Relaxed structures: NaAg2Cl3

In NaAg2Cl3, a fraction x of the Na atoms was replaced by Li. Every composition used one cell of 12 atoms with 2 of these sites, and the atoms and the lattice relaxed.

NaAg2Cl3 (I4/mmm), relaxed in PBEsol (GPAW):
{"group": "I4/mmm", "cell": {"a": 3.88, "c": 16.414}, "sites": [["Ag", "4e", 0, 0, 0.335], ["Cl", "2b", 0, 0, 0.5], ["Cl", "4e", 0, 0, 0.1698], ["Na", "2a", 0, 0, 0]]}

NaAg2Cl3 (I4/mmm), relaxed in LDA (VASP):
{"group": "I4/mmm", "cell": {"a": 3.81, "c": 16.144}, "sites": [["Ag", "4e", 0, 0, 0.3356], ["Cl", "2b", 0, 0, 0.5], ["Cl", "4e", 0, 0, 0.1698], ["Na", "2a", 0, 0, 0]]}

NaAg2Cl3 (started in I4/mmm), relaxed in MS-PBEl (VASP):
{"group": "Fmmm", "cell": {"a": 5.674, "b": 5.676, "c": 16.98}, "sites": [["Ag", "8i", 0, 0, 0.3334], ["Cl", "4b", 0, 0, 0.5], ["Cl", "8i", 0, 0, 0.1681], ["Na", "4a", 0, 0, 0]]}

NaLiAg4Cl6 (Cmmm), relaxed in LDA (VASP):
{"group": "Cmmm", "cell": {"a": 5.339, "b": 16.015, "c": 5.337}, "sites": [["Ag", "4i", 0, 0.3326, 0], ["Ag", "4j", 0, 0.1633, 0.5], ["Cl", "2b", 0, 0.5, 0], ["Cl", "2d", 0, 0, 0.5], ["Cl", "4i", 0, 0.1604, 0], ["Cl", "4j", 0, 0.3286, 0.5], ["Li", "2a", 0, 0, 0], ["Na", "2c", 0, 0.5, 0.5]]}

NaLiAg4Cl6 (Cmmm), relaxed in r2SCAN (GPAW):
{"group": "Cmmm", "cell": {"a": 5.514, "b": 16.512, "c": 5.511}, "sites": [["Ag", "4i", 0, 0.3306, 0], ["Ag", "4j", 0, 0.1647, 0.5], ["Cl", "2b", 0, 0.5, 0], ["Cl", "2d", 0, 0, 0.5], ["Cl", "4i", 0, 0.1582, 0], ["Cl", "4j", 0, 0.3304, 0.5], ["Li", "2a", 0, 0, 0], ["Na", "2c", 0, 0.5, 0.5]]}

NaLiAg4Cl6 (Cmmm), relaxed in MS-PBEl (VASP):
{"group": "Cmmm", "cell": {"a": 5.602, "b": 16.762, "c": 5.613}, "sites": [["Ag", "4i", 0, 0.3314, 0], ["Ag", "4j", 0, 0.1642, 0.5], ["Cl", "2b", 0, 0.5, 0], ["Cl", "2d", 0, 0, 0.5], ["Cl", "4i", 0, 0.1568, 0], ["Cl", "4j", 0, 0.3295, 0.5], ["Li", "2a", 0, 0, 0], ["Na", "2c", 0, 0.5, 0.5]]}

LiAg2Cl3 (I4/mmm), relaxed in PBEsol (GPAW):
{"group": "I4/mmm", "cell": {"a": 3.8, "c": 16.123}, "sites": [["Ag", "4e", 0, 0, 0.3331], ["Cl", "2b", 0, 0, 0.5], ["Cl", "4e", 0, 0, 0.162], ["Li", "2a", 0, 0, 0]]}

LiAg2Cl3 (started in I4/mmm), relaxed in r2SCAN (GPAW):
{"group": "Fmmm", "cell": {"a": 5.465, "b": 5.466, "c": 16.319}, "sites": [["Ag", "8i", 0, 0, 0.332], ["Cl", "4b", 0, 0, 0.5], ["Cl", "8i", 0, 0, 0.1603], ["Li", "4a", 0, 0, 0]]}
